Relaxed structures from a DFT study of the recoil ejection of AlF from the surface of fluorinated α-Al2O3(0001), with 5.1 terminal F and 5.1 bridging F per nm²

They can include metastable forms, forms that only their symmetry keeps from distorting, and reference structures, such as a clean host or a free molecule. Many lattices were held, and may come from another functional. Learned potentials proposed many of the starting structures, and made any amorphous part.

A slab (56 Al, 28 F and 70 O atoms), relaxed in r2SCAN with the first 42 atoms held:
154
Lattice="12.5758 0 0 -6.2879 10.891 0 0 0 25.1" pbc="T T F"
F 8.126 1.446 2.001
F 3.639 3.002 2.001
F -0.848 4.56 2
F 7.23 6.113 2.001
F 2.74 7.672 2
F -1.755 9.225 2
F 6.331 10.783 2
Al 0.031 0.167 3.603
Al 8.114 1.724 3.604
Al 3.624 3.28 3.603
Al -0.867 4.836 3.604
Al 7.217 6.391 3.604
Al 2.726 7.947 3.604
Al -1.766 9.503 3.603
F 8.436 0.03 4.319
F 3.944 1.585 4.319
F -0.547 3.14 4.318
F 7.538 4.697 4.318
F 3.046 6.253 4.318
F -1.445 7.808 4.318
F 6.639 9.364 4.318
O 11.106 0.622 4.385
O 1.325 1.072 4.357
O 6.614 2.178 4.385
O 9.409 2.628 4.357
O 2.123 3.734 4.385
O 4.918 4.184 4.357
O -2.368 5.29 4.385
O 0.427 5.74 4.357
O 5.716 6.846 4.385
O -4.065 7.296 4.357
O 1.225 8.402 4.385
O 4.02 8.852 4.357
O -3.267 9.957 4.385
O -0.472 10.407 4.357
Al 5.508 1.033 5.221
Al 1.017 2.589 5.221
Al 9.102 4.145 5.221
Al 4.61 5.701 5.221
Al 0.118 7.257 5.221
Al -4.372 8.813 5.221
Al 3.711 10.369 5.221
Al 2.662 0.47 5.54
Al 10.747 2.026 5.539
Al 6.255 3.582 5.54
Al 1.764 5.138 5.539
Al -2.727 6.694 5.54
Al 5.357 8.249 5.54
Al 0.866 9.805 5.541
O 4.289 0.11 6.467
O 6.814 0.526 6.487
O 9.609 0.9 6.466
O -0.202 1.666 6.466
O 2.323 2.082 6.487
O 5.118 2.456 6.466
O 7.882 3.222 6.467
O 10.407 3.638 6.486
O 0.627 4.011 6.466
O 3.391 4.778 6.467
O 5.916 5.194 6.486
O 8.711 5.567 6.466
O -1.101 6.333 6.467
O 1.424 6.75 6.487
O 4.22 7.123 6.466
O 6.984 7.889 6.467
O -3.067 8.305 6.486
O -0.272 8.679 6.466
O 2.493 9.445 6.467
O 5.017 9.861 6.487
O -4.763 10.234 6.466
Al 0.015 0.01 7.298
Al 8.099 1.566 7.298
Al 3.607 3.122 7.298
Al -0.884 4.677 7.298
Al 7.201 6.233 7.298
Al 2.71 7.789 7.299
Al -1.782 9.345 7.298
Al 5.376 1.031 7.818
Al 0.884 2.587 7.818
Al 8.969 4.142 7.817
Al 4.477 5.698 7.818
Al -0.014 7.254 7.818
Al -4.505 8.81 7.818
Al 3.579 10.366 7.818
O 11.152 0.515 8.629
O 1.102 0.93 8.65
O 6.661 2.071 8.629
O 9.186 2.486 8.65
O 2.17 3.627 8.629
O 4.695 4.041 8.65
O -2.322 5.182 8.629
O 0.204 5.597 8.65
O 5.763 6.738 8.629
O 8.288 7.153 8.649
O 1.271 8.294 8.629
O 3.797 8.709 8.65
O -3.22 9.85 8.629
O -0.695 10.265 8.65
O 8.356 0.14 8.652
O 3.864 1.696 8.652
O -0.627 3.251 8.652
O 7.458 4.807 8.651
O 2.966 6.363 8.652
O -1.525 7.919 8.652
O 6.559 9.475 8.652
Al 2.728 0.57 9.583
Al 10.812 2.126 9.583
Al 6.321 3.682 9.583
Al 1.829 5.238 9.583
Al -2.662 6.794 9.582
Al 5.422 8.349 9.583
Al 0.931 9.905 9.583
Al 12.459 0.006 9.889
Al 7.967 1.562 9.89
Al 3.476 3.118 9.889
Al -1.016 4.673 9.89
Al 7.069 6.229 9.89
Al 2.577 7.785 9.89
Al -1.914 9.341 9.89
O 6.856 0.423 10.734
O 2.365 1.979 10.734
O 10.449 3.535 10.734
O 5.958 5.091 10.734
O 1.466 6.647 10.734
O -3.025 8.202 10.734
O 5.059 9.758 10.734
F 9.534 1.01 10.8
O -0.42 1.524 10.76
F 5.042 2.566 10.801
O 7.664 3.08 10.76
F 0.551 4.122 10.801
O 3.173 4.636 10.759
F 8.635 5.678 10.8
O -1.319 6.192 10.76
F 4.144 7.234 10.8
O 6.766 7.747 10.76
F -0.348 8.789 10.8
O 2.274 9.303 10.76
F -4.839 10.345 10.801
O -2.217 10.859 10.76
Al 5.359 0.874 11.523
Al 0.867 2.43 11.524
Al 8.952 3.986 11.523
Al 4.46 5.542 11.523
Al -0.031 7.097 11.523
Al -4.522 8.653 11.524
Al 3.562 10.209 11.523
F 5.342 1.148 13.13
F 0.851 2.705 13.13
F 8.935 4.261 13.13
F 4.444 5.817 13.13
F -0.047 7.372 13.13
F -4.54 8.926 13.131
F 3.546 10.483 13.13
